Computed properties of MgIn4As4Se (R3m)

MgIn4As4Se was built from CdAl4As4Se (R3m; itself a constructed crystal) by replacing Cd by Mg, then replacing Al by In.

How was it computed?
Our DFT code relaxed the cell in HSE06, with our DFT code's soft PAW datasets, plane waves to 420 eV, Gaussian smearing of 0.02 eV. A copy was also relaxed with r2SCAN (our DFT code) and the machine-learned potential PET-OMAD-S+D3(BJ).

Computing times, on virtual CPUs of a shared AMD EPYC server
Method | k-points | One run
HSE06 (our DFT code) | 7×7×7 | 1.8 min on 16 CPUs
HSE06 (VASP) | 4×4×4 | not given
r2SCAN (our DFT code) | 7×7×7 | 3.6 min on 1 CPU
TPSS (VASP) | 7×7×7 | not given
M06-SX (VASP) | 4×4×4 | not given
G0W0@r2SCAN (VASP) | 4×4×4 | not given
evGW0@r2SCAN (VASP) | 3×3×3 | not given
PET-OMAD-S+D3(BJ) | n/a | under 1 s on 1 CPU
One run is the wall time to compute the 10-atom cell from scratch, at fixed geometry with those k-points, plus any analysis of its bands, orbitals and charges, which differs between methods. Semilocal runs correct the energies, forces and stresses of HSE06 (VASP) for a coarse k-mesh, and a single run's time leaves them out.

Where are the atoms?
data_MgIn4As4Se
_symmetry_space_group_name_H-M 'R3m'
_symmetry_Int_Tables_number 160
_cell_length_a 4.303
_cell_length_b 4.303
_cell_length_c 52.778
_cell_angle_alpha 90
_cell_angle_beta 90
_cell_angle_gamma 120
loop_
_atom_site_label
_atom_site_fract_x
_atom_site_fract_y
_atom_site_fract_z
In1 0 0 0.1975
In2 0 0 0.3969
In3 0 0 0.5977
In4 0 0 0.7971
As1 0 0 0.0469
As2 0 0 0.2482
As3 0 0 0.4475
As4 0 0 0.8478
Se1 0 0 0.6478
Mg1 0 0 0.998

What is known of its stability?
At 0 K, PBEsol in our DFT code finds no imaginary vibration at the zone centre.

What does the calculation predict?
Band gap (eV): HSE06 gives 0.46, r2SCAN gives 0.22
Formation energy (eV/atom): HSE06 gives −0.539, r2SCAN gives −0.574, PET-OMAD-S+D3(BJ) gives −0.305
Volume per atom (Å³): HSE06 gives 28.22, r2SCAN gives 28.20, PET-OMAD-S+D3(BJ) gives 27.10
Bulk modulus (GPa): PET-OMAD-S+D3(BJ) gives 55
Highest TO phonon at Γ (cm⁻¹): PET-OMAD-S+D3(BJ) gives 317

In HSE06 the gap is direct; the valence edge is mainly As p; the conduction edge is mainly In s and As s. The self-consistent evGW0@r2SCAN in the program VASP gives a band gap of 0.63 eV.